Relaxed surfaces of CaCu2Si (Pnma)

Miller indices refer to the conventional cell with roughly a = 7.2 Å, b = 6.8 Å, c = 5.5 Å. A slab's termination, or an adsorbate's site, needn't be the most stable one. Unless it was free, the lattice is the bulk crystal's, which may come from another functional.

A (110) slab (12 Ca, 24 Cu and 12 Si atoms), relaxed in r2SCAN:
48
Lattice="5.5326 0 0 0 9.8564 0 0 0 28.5329" pbc="T T F"
Si 1.807 0.647 7.683
Cu 5.508 2.071 7.746
Ca 2.082 4.079 7.672
Ca 4.507 9.078 7.726
Cu 1.613 8.187 8.077
Cu 0.109 6.191 8.503
Si 4.749 4.016 8.924
Cu 3.428 1.759 9.014
Cu 2.543 9.391 9.982
Si 0.762 7.712 10.161
Ca 0.684 1.765 10.414
Cu 0.762 4.881 10.509
Ca 3.465 6.407 10.5
Cu 3.083 3.525 10.704
Cu 4.71 8.962 11.335
Si 3.52 1.192 11.414
Cu 0.383 6.517 12.305
Si 1.966 4.683 12.53
Ca 1.987 8.945 12.875
Cu 2.097 2.204 12.952
Cu 5.079 0.692 13.176
Ca 4.74 3.657 13.201
Si 4.742 8.115 13.64
Cu 3.408 6.156 13.664
Si 0.791 1.741 14.892
Cu 2.124 3.701 14.869
Ca 0.793 6.2 15.332
Cu 0.453 9.165 15.357
Cu 3.435 7.652 15.581
Ca 3.546 0.912 15.658
Si 3.566 5.173 16.003
Cu 5.15 3.34 16.228
Si 2.013 8.665 17.119
Cu 0.823 0.894 17.198
Cu 2.45 6.332 17.829
Ca 2.067 3.45 18.033
Cu 4.77 4.976 18.024
Ca 4.848 8.091 18.119
Si 4.771 2.145 18.372
Cu 2.99 0.465 18.551
Cu 2.105 8.097 19.519
Si 0.784 5.841 19.609
Cu 5.423 3.665 20.03
Cu 3.919 1.669 20.456
Ca 1.025 0.778 20.806
Cu 0.025 7.785 20.786
Si 3.725 9.21 20.85
Ca 3.45 5.777 20.861
